Relaxed surfaces of RbIn31 (I4/mmm)

Miller indices refer to the conventional cell with roughly a = 12.8 Å, c = 10.3 Å. A slab's termination, or an adsorbate's site, needn't be the most stable one. Unless it was free, the lattice is the bulk crystal's, which may come from another functional.

A (110) slab (62 In and 2 Rb atoms), relaxed in PBEsol with the first 32 atoms held:
64
Lattice="10.1765 0 0 5.0882 9.0797 0 0 0 31.7807" pbc="T T F"
In 10.176 2.415 12.336
In 5.088 6.665 12.336
In 2.687 0 12.422
In 7.49 0 12.422
In 5.088 2.303 12.448
In 10.176 6.777 12.448
In 2.544 4.54 12.472
In 7.632 4.54 12.472
Rb 0 0 14.751
In 5.088 0 14.751
In 2.687 2.329 14.751
In 7.49 2.329 14.751
In 10.176 4.435 14.751
In 5.088 4.645 14.751
In 7.775 6.751 14.751
In 12.578 6.751 14.751
In 2.544 4.54 17.03
In 7.632 4.54 17.03
In 2.687 0 17.08
In 7.49 0 17.08
In 5.088 2.303 17.054
In 10.176 6.777 17.054
In 10.176 2.415 17.166
In 5.088 6.665 17.166
In 0 0 19.186
In 2.544 2.279 19.291
In 7.632 2.279 19.291
In 5.088 4.54 19.291
In 10.176 4.54 19.291
In 7.632 6.801 19.291
In 12.721 6.801 19.291
In 5.088 0 19.396
In 5.088 2.22 7.921
In 2.544 4.54 7.914
In 7.632 4.54 7.914
In 10.176 6.86 7.921
In 2.521 0 8.062
In 7.656 0 8.062
In 10.176 2.176 8.06
In 5.088 6.903 8.06
In 5.088 4.491 10.128
In 10.176 4.589 10.128
In 5.088 0 10.214
In 2.582 2.324 10.226
In 7.594 2.324 10.226
In 7.671 6.756 10.226
In 12.682 6.756 10.226
In 0 0 10.424
In 2.544 4.54 21.356
In 7.632 4.54 21.356
In 10.176 2.221 21.474
In 5.088 6.859 21.474
In 5.088 2.209 21.573
In 10.176 6.871 21.573
In 2.58 0 21.653
In 7.597 0 21.653
In 2.343 2.565 23.71
In 7.833 2.565 23.71
In 7.431 6.514 23.71
In 12.922 6.514 23.71
In 0 0 23.806
In 5.088 4.361 23.816
In 10.176 4.719 23.816
Rb 5.088 0 24.779

A (110) slab (62 In and 2 Rb atoms), relaxed in PBEsol with the first 40 atoms held:
64
Lattice="10.1765 0 0 5.0882 9.0797 0 0 0 34.0594" pbc="T T F"
In 10.176 2.415 12.336
In 5.088 6.665 12.336
In 2.687 0 12.422
In 7.49 0 12.422
In 5.088 2.303 12.448
In 10.176 6.777 12.448
In 2.544 4.54 12.472
In 7.632 4.54 12.472
Rb 0 0 14.751
In 5.088 0 14.751
In 2.687 2.329 14.751
In 7.49 2.329 14.751
In 10.176 4.435 14.751
In 5.088 4.645 14.751
In 7.775 6.751 14.751
In 12.578 6.751 14.751
In 2.544 4.54 17.03
In 7.632 4.54 17.03
In 2.687 0 17.08
In 7.49 0 17.08
In 5.088 2.303 17.054
In 10.176 6.777 17.054
In 10.176 2.415 17.166
In 5.088 6.665 17.166
In 0 0 19.186
In 2.544 2.279 19.291
In 7.632 2.279 19.291
In 5.088 4.54 19.291
In 10.176 4.54 19.291
In 7.632 6.801 19.291
In 12.721 6.801 19.291
In 5.088 0 19.396
In 5.088 2.415 21.416
In 10.176 6.665 21.416
In 2.401 0 21.502
In 7.775 0 21.502
In 10.176 2.303 21.528
In 5.088 6.777 21.528
In 2.544 4.54 21.552
In 7.632 4.54 21.552
In 7.632 4.54 7.916
In 5.249 2.061 7.975
In 10.016 7.019 7.975
In 2.553 0.089 8.14
In 12.712 8.99 8.14
In 10.052 1.994 8.166
In 5.212 7.085 8.166
In 5.017 4.503 9.994
In 10.248 4.577 9.994
In 2.587 2.467 10.116
In 12.677 6.613 10.116
In 5.088 0 10.335
In 7.577 2.346 10.288
In 7.688 6.734 10.288
In 0 0 10.576
In 2.314 2.238 23.599
In 12.95 6.842 23.599
In 7.872 2.391 23.74
In 7.393 6.689 23.74
In 0 0 23.907
In 5.23 4.332 23.903
In 10.034 4.748 23.903
Rb 5.088 0 24.664
In 2.544 4.54 25.51

A (101) slab (62 In and 2 Rb atoms), relaxed in PBEsol with the first 24 atoms held:
64
Lattice="10.4082 0 0 2.4875 10.1066 0 0 0 30.8503" pbc="T T F"
In 9.234 5.145 12.797
In 7.203 7.737 12.797
In 2.717 0.098 12.939
In 0.744 2.615 12.939
In 5.814 4.557 13.804
In 7.921 2.223 13.978
In 4.052 7.16 13.978
In 12.417 9.731 13.96
In 11.266 6.737 14.843
In 9.234 9.329 14.843
In 4.689 1.644 14.925
In 2.717 4.161 14.925
In 1.473 1.154 15.926
In 10.027 3.519 15.926
Rb 7.921 6.208 15.926
In 5.814 8.896 15.926
In 8.665 0.665 16.926
In 2.717 8.255 16.926
In 6.607 3.086 17.008
In 4.576 5.678 17.008
In 5.433 0.086 17.873
In 3.424 2.684 17.891
In 1.382 5.255 17.873
In 10.027 7.859 18.047
Rb 0.101 0.079 7.168
In 8.021 2.461 8.317
In 6.26 4.906 8.27
In 4.306 7.2 8.317
In 4.986 1.907 9.098
In 3.043 4.386 9.098
In 11.572 7.032 9.084
In 9.594 9.556 9.084
In 10.313 4.046 9.809
In 8.408 6.59 9.847
In 6.393 9.047 9.809
In 1.886 1.478 10.064
In 9.158 1.033 11.013
In 3.192 8.646 11.013
In 7.138 3.545 11.105
In 5.148 6.084 11.105
In 5.898 0.554 11.956
In 3.865 3.029 11.974
In 1.947 5.594 11.956
In 10.419 8.166 11.954
In 10.718 2.27 18.91
In 4.766 9.865 18.91
In 8.706 4.747 18.986
In 6.69 7.319 18.986
In 7.457 1.731 19.779
In 5.474 4.29 19.774
In 3.463 6.827 19.779
In 12.025 9.424 19.8
In 4.259 1.305 20.989
In 2.285 3.824 20.989
In 10.716 6.364 21.032
In 8.741 8.885 21.032
In 1.116 0.874 21.843
In 9.54 3.405 21.795
In 7.555 5.921 21.835
In 5.587 8.45 21.795
In 8.362 0.45 22.628
In 6.388 2.97 22.599
In 4.411 5.493 22.599
In 2.435 8.013 22.628

A (201) slab (124 In and 4 Rb atoms), relaxed in PBEsol with the first 64 atoms held:
128
Lattice="12.8406 0 0 0 24.065 0 0 0 24.392" pbc="T T F"
In 6.42 5.907 10.665
In 4.774 9.123 10.727
In 8.067 9.123 10.727
Rb 0 0 10.838
In 3.415 0 10.838
In 6.42 0 10.838
In 9.425 0 10.838
In 4.821 3.005 10.833
In 8.019 3.005 10.833
In 1.647 3.151 10.797
In 11.194 3.151 10.797
In 1.599 9.028 10.844
In 11.242 9.028 10.844
In 0 12.033 10.838
In 3.164 12.033 10.838
In 6.42 12.033 10.838
In 9.677 12.033 10.838
In 1.599 15.037 10.833
In 11.242 15.037 10.833
In 0 18.024 10.799
In 3.284 18.009 10.776
In 9.556 18.009 10.776
In 4.821 21.06 10.844
In 8.019 21.06 10.844
In 0 6.041 10.878
In 3.284 6.056 10.901
In 9.556 6.056 10.901
In 4.774 14.942 10.95
In 8.067 14.942 10.95
In 1.647 20.914 10.88
In 11.194 20.914 10.88
In 6.42 18.158 11.012
In 0 13.636 13.38
In 1.647 16.852 13.442
In 11.194 16.852 13.442
In 3.136 1.673 13.491
In 6.42 1.688 13.514
In 9.704 1.673 13.491
In 1.599 10.734 13.548
In 11.242 10.734 13.548
In 4.774 10.88 13.512
In 8.067 10.88 13.512
In 4.821 22.766 13.548
In 8.019 22.766 13.548
In 4.774 4.578 13.595
In 8.067 4.578 13.595
In 1.599 4.724 13.559
In 11.242 4.724 13.559
In 0 7.729 13.553
In 3.005 7.729 13.553
Rb 6.42 7.729 13.553
In 9.836 7.729 13.553
In 3.136 13.785 13.616
In 6.42 13.77 13.593
In 9.704 13.785 13.616
In 4.821 16.757 13.559
In 8.019 16.757 13.559
In 0 19.762 13.553
In 3.257 19.762 13.553
In 6.42 19.762 13.553
In 9.584 19.762 13.553
In 0 1.822 13.727
In 1.647 22.671 13.665
In 11.194 22.671 13.665
Rb 6.42 16.23 6.68
In 4.879 1.168 8.137
In 7.962 1.168 8.137
In 1.789 1.388 8.143
In 11.051 1.388 8.143
In 6.42 4.105 8.109
In 4.835 7.219 8.109
In 8.005 7.219 8.109
In 3.223 10.124 8.121
In 9.618 10.124 8.121
In 6.42 10.229 8.082
In 0 16.106 8.137
In 0 4.216 8.158
In 3.304 4.298 8.197
In 9.536 4.298 8.197
In 0 10.132 8.229
In 1.566 13.089 8.173
In 11.275 13.089 8.173
In 1.662 18.923 8.175
In 11.178 18.923 8.175
In 0 21.621 8.179
In 6.42 22.244 8.205
In 1.633 7.172 8.255
In 11.207 7.172 8.255
In 4.768 13.138 8.313
In 8.073 13.138 8.313
In 3.138 16.025 8.275
In 9.703 16.025 8.275
In 4.808 19.318 8.285
In 8.033 19.318 8.285
In 3.08 22.311 8.266
In 9.761 22.311 8.266
In 4.787 0.557 16.137
In 8.054 0.557 16.137
In 3.34 9.484 16.126
In 9.5 9.484 16.126
In 1.613 12.476 16.107
In 11.228 12.476 16.107
In 3.282 15.769 16.117
In 9.558 15.769 16.117
In 1.653 18.657 16.079
In 11.188 18.657 16.079
In 3.116 3.431 16.195
In 9.725 3.431 16.195
In 6.42 3.513 16.234
In 4.631 6.341 16.249
In 8.21 6.341 16.249
In 0 9.55 16.187
In 6.42 10.173 16.213
In 4.758 12.872 16.217
In 8.083 12.872 16.217
In 4.854 18.706 16.219
In 7.986 18.706 16.219
In 6.42 21.662 16.163
In 1.585 0.51 16.283
In 11.255 0.51 16.283
In 0 3.624 16.283
In 1.541 6.561 16.255
In 11.299 6.561 16.255
In 6.42 15.688 16.255
In 0 21.565 16.31
In 3.198 21.67 16.271
In 9.643 21.67 16.271
Rb 0 15.565 17.712

A (301) slab (93 In and 3 Rb atoms), relaxed in PBEsol with the first 38 atoms held:
96
Lattice="12.8406 0 0 6.4203 16.56 0 0 0 27.2488" pbc="T T F"
In 4.821 7.655 11.408
In 8.019 7.655 11.408
In 3.257 4.69 11.895
In 6.42 4.69 11.895
In 9.584 4.69 11.895
In 12.841 4.69 11.895
In 4.821 1.725 12.383
In 8.019 1.725 12.383
In 1.647 1.838 12.482
In 11.194 1.838 12.482
In 9.556 15.344 12.814
In 12.841 15.333 12.839
In 16.125 15.344 12.814
In 6.42 15.236 13.071
In 4.821 12.346 13.381
In 8.019 12.346 13.381
In 11.194 12.496 13.392
In 14.487 12.496 13.392
In 6.42 9.381 13.868
In 9.425 9.381 13.868
Rb 12.841 9.381 13.868
In 16.256 9.381 13.868
In 11.194 6.266 14.344
In 14.487 6.266 14.344
In 4.821 6.416 14.356
In 8.019 6.416 14.356
In 6.42 3.525 14.665
In 3.284 3.417 14.923
In 9.556 3.417 14.923
In 12.841 3.428 14.897
In 4.774 0.363 15.254
In 8.067 0.363 15.254
In 1.599 0.476 15.353
In 11.242 0.476 15.353
In 6.42 14.071 15.841
In 9.584 14.071 15.841
In 12.841 14.071 15.841
In 16.097 14.071 15.841
In 12.841 12.047 8.009
Rb 6.42 16.357 8.122
In 6.42 11.953 8.28
In 9.651 11.985 8.341
In 16.03 11.985 8.341
In 4.783 9.099 8.638
In 8.058 9.099 8.638
In 11.284 9.141 8.743
In 14.397 9.141 8.743
In 3.177 6.143 8.938
In 9.663 6.143 8.938
In 12.841 6.089 8.931
In 6.42 6.114 8.997
In 4.834 3.189 9.453
In 8.006 3.189 9.453
In 1.626 3.156 9.563
In 11.215 3.156 9.563
In 6.42 0.275 9.914
In 3.192 0.298 10.039
In 9.649 0.298 10.039
In 11.226 14.032 10.218
In 14.455 14.032 10.218
In 8.01 13.79 10.492
In 17.671 13.79 10.492
In 12.841 11.218 10.94
In 6.42 10.674 11.092
In 9.723 10.67 11.152
In 15.958 10.67 11.152
In 11.185 7.551 11.44
In 14.497 7.551 11.44
In 4.85 11.125 16.185
In 7.991 11.125 16.185
In 11.135 11.258 16.211
In 14.546 11.258 16.211
In 3.124 7.963 16.734
In 9.717 7.963 16.734
In 6.42 8.021 16.824
In 4.829 5.072 17.174
In 8.012 5.072 17.174
In 12.841 7.482 17.151
In 11.169 4.792 17.333
In 14.513 4.792 17.333
In 3.17 1.875 17.707
In 9.671 1.875 17.707
In 12.841 1.993 17.803
In 11.21 15.615 18.204
In 14.471 15.615 18.204
In 7.995 15.589 18.326
In 17.686 15.589 18.326
In 6.42 12.683 18.691
In 12.841 12.711 18.729
In 9.66 12.716 18.774
In 16.021 12.716 18.774
In 4.748 9.805 18.943
In 8.092 9.805 18.943
In 11.279 9.789 18.869
In 14.402 9.789 18.869
Rb 6.42 2.338 19.383
